Relaxed structures: P42/mnm SnO2(101) on C2/c Nb2O5(100)

1 cell of SnO2(101) on 1 of Nb2O5(100), with [010] along [010]; the film is strained by +2.4% and −3.3% in the plane and +0.4% along its normal. The learned potential PET-MAD placed the film on the substrate, for up to three pairs of terminations. DFT then relaxed up to 6 Å on each side of the interface, with the rest of the substrate held and the rest of the film rigid, and the same atoms of each slab alone.

The interface (12 Nb, 58 O and 14 Sn atoms), relaxed in r2SCAN+rVV10:
84
Lattice="4.868 0 0 0 5.5447 0 0 0 50.4" pbc="T T F"
O 4.728 2.349 7.15
O 0.142 5.122 7.154
O 2.331 2.125 7.936
O 2.537 4.896 7.933
Nb 3.782 0.767 7.952
Nb 1.077 3.539 7.951
O 4.353 0.87 9.742
O 0.513 3.641 9.743
O 2.152 0.005 11.079
O 2.714 2.777 11.079
Nb 3.685 1.32 11.48
Nb 1.184 4.093 11.48
O 0.352 2.2 12.286
O 4.516 4.972 12.286
O 2.786 1.142 13.377
O 2.082 3.915 13.377
Nb 1.259 2.033 14.193
Nb 3.609 4.805 14.193
O 0.276 0.571 14.575
O 4.592 3.344 14.575
O 1.948 2.5 15.915
O 2.92 5.272 15.915
O 4.592 1.657 17.254
O 0.276 4.429 17.254
Nb 3.609 0.195 17.636
Nb 1.259 2.967 17.636
O 2.082 1.086 18.452
O 2.786 3.858 18.452
O 4.518 0.028 19.544
O 0.35 2.8 19.544
Nb 1.173 0.918 20.361
Nb 3.695 3.691 20.361
O 2.708 2.232 20.743
O 2.16 5.005 20.743
O 0.473 1.385 22.08
O 4.394 4.157 22.08
O 2.697 0.57 23.386
O 2.17 3.342 23.386
Nb 1.19 1.892 23.785
Nb 3.677 4.665 23.785
O 0.309 0.033 24.624
O 4.558 2.805 24.624
O 2.04 1.691 25.692
O 2.827 4.463 25.692
Sn 3.628 2.751 26.472
Sn 1.239 5.524 26.472
O 4.542 1.077 27.251
O 0.324 3.851 27.251
O 2.744 2.63 28.327
O 2.123 5.404 28.326
Sn 3.653 0.969 29.117
Sn 1.215 3.742 29.116
O 0.287 2.101 29.928
O 4.581 4.872 29.928
O 2.696 0.812 30.945
O 2.169 3.585 30.946
Sn 1.216 1.978 31.774
Sn 3.65 4.751 31.773
O 0.262 0.371 32.602
O 4.603 3.143 32.601
O 2.169 1.851 33.612
O 2.696 4.623 33.612
Sn 1.216 0.245 34.441
Sn 3.65 3.018 34.44
O 4.603 1.409 35.268
O 0.262 4.183 35.269
O 2.169 0.118 36.279
O 2.696 2.889 36.279
Sn 3.65 1.284 37.107
Sn 1.216 4.056 37.108
O 0.262 2.449 37.936
O 4.603 5.221 37.934
O 2.718 1.16 38.952
O 2.148 3.933 38.952
Sn 1.245 2.298 39.775
Sn 3.622 5.071 39.774
O 0.299 0.641 40.498
O 4.568 3.413 40.496
O 2.127 2.137 41.69
O 2.739 4.907 41.689
Sn 1.047 0.454 42.381
Sn 3.823 3.226 42.379
O 4.511 1.605 43.241
O 0.354 4.379 43.245

The strained slab of P42/mnm SnO2(101) alone (28 O and 14 Sn atoms), relaxed in r2SCAN+rVV10:
42
Lattice="4.868 0 0 0 5.5447 0 0 0 30.72" pbc="T T F"
O 2.082 1.637 6.564
O 2.784 4.409 6.564
Sn 1.387 0.02 7.423
Sn 3.479 2.792 7.423
O 4.561 1.114 8.113
O 0.305 3.886 8.113
O 2.731 2.613 9.3
O 2.136 5.385 9.3
Sn 3.677 0.954 10.03
Sn 1.189 3.727 10.03
O 0.282 2.09 10.847
O 4.584 4.862 10.847
O 2.696 0.803 11.865
O 2.169 3.576 11.866
Sn 1.216 1.97 12.694
Sn 3.65 4.743 12.694
O 0.262 0.363 13.522
O 4.602 3.135 13.521
O 2.169 1.843 14.533
O 2.696 4.614 14.532
Sn 1.216 0.236 15.361
Sn 3.65 3.009 15.36
O 4.602 1.401 16.188
O 0.262 4.174 16.189
O 2.169 0.11 17.2
O 2.696 2.881 17.199
Sn 3.65 1.276 18.027
Sn 1.216 4.048 18.028
O 0.262 2.441 18.856
O 4.602 5.212 18.855
O 2.718 1.152 19.872
O 2.148 3.924 19.872
Sn 1.245 2.289 20.695
Sn 3.622 5.062 20.694
O 0.299 0.632 21.418
O 4.568 3.405 21.416
O 2.127 2.128 22.611
O 2.739 4.898 22.609
Sn 1.046 0.445 23.301
Sn 3.822 3.217 23.3
O 4.511 1.596 24.161
O 0.354 4.371 24.165
